Relaxed structures: AgTaO3/PbHf0.25Ge0.75O3 on PbHf0.25Ge0.75O3(001)

Each layer is strained to the substrate's lattice, and an alloy is one ordered cell. In a superlattice, the layers' middles were held while the interfaces relaxed.

Bulk AgTaO3, strained in its (001) plane, started from a⁻a⁻c⁺ tilts (AgTaO3), relaxed in r2SCAN:
{"group": "Pnma", "cell": {"a": 5.527, "b": 7.888, "c": 5.527}, "sites": [["Ag", "4c", 0.0083, 0.75, 0.5003], ["O", "4c", 0.0087, 0.25, 0.0491], ["O", "8d", 0.2133, 0.0247, 0.713], ["Ta", "4a", 0, 0, 0]]}

Bulk AgTaO3, strained in its (001) plane, started from a⁻a⁻c⁻ tilts (AgTaO3), relaxed in r2SCAN:
{"group": "C2/c", "cell": {"a": 9.551, "b": 5.527, "c": 5.527, "beta": 124.35}, "sites": [["Ag", "4e", 0, 0.2522, 0.75], ["O", "4e", 0, 0.3014, 0.25], ["O", "8f", 0.2244, 0.036, 0.7608], ["Ta", "4d", 0.25, 0.25, 0.5]]}

Bulk PbHf0.25Ge0.75O3, strained in its (001) plane, started from a⁻a⁻c⁻ tilts (PbHf0.25Ge0.75O3), relaxed in r2SCAN:
{"group": "P-1", "cell": {"a": 5.527, "b": 5.527, "c": 7.841, "alpha": 90.01, "beta": 90.03, "gamma": 90.0}, "sites": [["Ge", "1b", 0, 0, 0.5], ["Ge", "1e", 0.5, 0.5, 0], ["Ge", "1h", 0.5, 0.5, 0.5], ["Hf", "1a", 0, 0, 0], ["O", "2i", 0.0037, 0.0012, 0.2646], ["O", "2i", 0.2482, 0.749, 0.5016], ["O", "2i", 0.2511, 0.2482, 0.5033], ["O", "2i", 0.2618, 0.2635, 0.9973], ["O", "2i", 0.2634, 0.7382, 0.9987], ["O", "2i", 0.493, 0.4974, 0.2599], ["Pb", "2i", 0.0034, 0.5005, 0.2612], ["Pb", "2i", 0.4988, 0.9985, 0.7387]]}

A superlattice of the two layers (11 Ag, 10 Ge, 3 Hf, 72 O, 13 Pb and 11 Ta atoms), relaxed in r2SCAN:
120
Lattice="5.527 0 0 0 5.527 0 -0.0164 0.3772 47.1688" pbc="T T T"
Ge 2.748 2.773 0.043
Ta 0.002 0.018 0.077
O 4.107 1.432 0.058
O 4.108 4.138 0.059
Ag 2.78 0.074 1.89
Ag 0.01 2.814 1.889
O 2.574 2.771 1.914
O 0.193 0.016 1.976
O 4.374 1.666 3.759
O 3.92 4.441 3.752
Ta 2.79 2.855 3.87
Ta 0.019 0.082 3.982
O 1.593 1.232 4.088
O 1.161 3.994 4.083
Ag 2.763 0.111 5.898
O 5.249 0.091 5.918
O 3.015 2.86 5.894
Ag 5.506 2.864 5.896
O 1.183 1.717 7.683
O 1.581 4.481 7.683
Ta 0 0.138 7.885
Ta 2.763 2.901 7.885
O 3.946 1.322 8.087
O 4.344 4.085 8.087
O 0.284 0.172 9.857
Ag 2.751 0.172 9.857
Ag 0.012 2.936 9.857
O 2.48 2.936 9.857
O 4.344 1.786 11.626
O 3.946 4.55 11.626
Ta 0 0.207 11.828
Ta 2.764 2.97 11.828
O 1.581 1.391 12.03
O 1.183 4.154 12.03
Ag 2.776 0.241 13.799
O 5.243 0.241 13.799
O 3.047 3.005 13.799
Ag 5.515 3.005 13.799
O 1.592 4.626 15.546
O 1.181 1.867 15.59
Ta 0.023 0.271 15.742
Ta 2.788 3.037 15.782
O 4.363 4.216 15.945
O 3.945 1.454 15.976
O 0.273 0.268 17.714
Ag 2.767 0.295 17.716
Ag 0.031 3.072 17.74
O 2.511 3.145 17.739
O 4.357 1.94 19.507
O 3.925 4.727 19.585
Ta 0.01 0.325 19.658
Ta 2.771 3.088 19.734
O 1.611 1.518 19.791
O 1.185 4.295 19.93
O 5.376 0.461 21.621
O 2.967 3.075 21.694
Ag 0.012 3.109 21.835
Pb 2.787 0.336 21.854
O 1.484 1.789 23.625
O 1.45 4.418 23.576
Hf 0.012 0.364 23.671
Ge 2.791 3.124 23.672
O 4.059 4.463 23.738
O 4.063 1.785 23.802
Pb 2.821 0.469 25.731
O 2.64 3.102 25.71
Pb 0.082 3.166 25.726
O 0.039 0.335 25.752
O 4.108 1.722 27.536
Ge 0.016 0.381 27.585
O 1.355 1.739 27.623
Ge 2.781 3.178 27.587
O 1.35 4.481 27.641
O 4.142 4.495 27.557
O 5.471 0.364 29.422
Pb 2.785 0.478 29.457
O 2.773 3.075 29.464
Pb 0.048 3.177 29.453
Hf -0.006 0.378 31.486
O 1.447 1.828 31.465
O 4.071 1.832 31.502
Ge 2.757 3.142 31.486
O 1.443 4.452 31.47
O 4.067 4.456 31.507
Pb 2.764 0.381 33.535
Pb 0.015 3.143 33.534
O 2.711 3.135 33.524
O 0.016 0.382 33.561
Ge -0.009 0.378 35.407
O 1.367 1.762 35.433
O 4.134 1.754 35.388
Ge 2.755 3.142 35.407
O 1.375 4.529 35.426
O 4.142 4.521 35.381
Pb 2.745 0.375 37.279
O 5.493 0.374 37.252
O 2.799 3.148 37.289
Pb 5.495 3.14 37.279
Hf -0.012 0.381 39.347
O 1.431 1.845 39.313
Ge 2.753 3.137 39.312
O 1.443 4.461 39.313
O 4.068 1.843 39.352
O 4.05 4.468 39.365
O 0.022 0.415 41.433
Pb 0.063 3.09 41.412
O 2.658 3.221 41.414
Pb 2.772 5.767 41.407
O 4.143 1.792 43.244
O 4.108 4.569 43.238
Ge 5.507 0.374 43.298
O 1.339 1.819 43.339
Ge 2.776 3.101 43.29
O 1.358 4.581 43.341
O 5.434 0.413 45.17
Pb 0.008 3.112 45.17
O 2.826 3.217 45.189
Pb 2.743 5.812 45.169
O 1.377 1.819 47.042
O 1.394 4.522 47.049
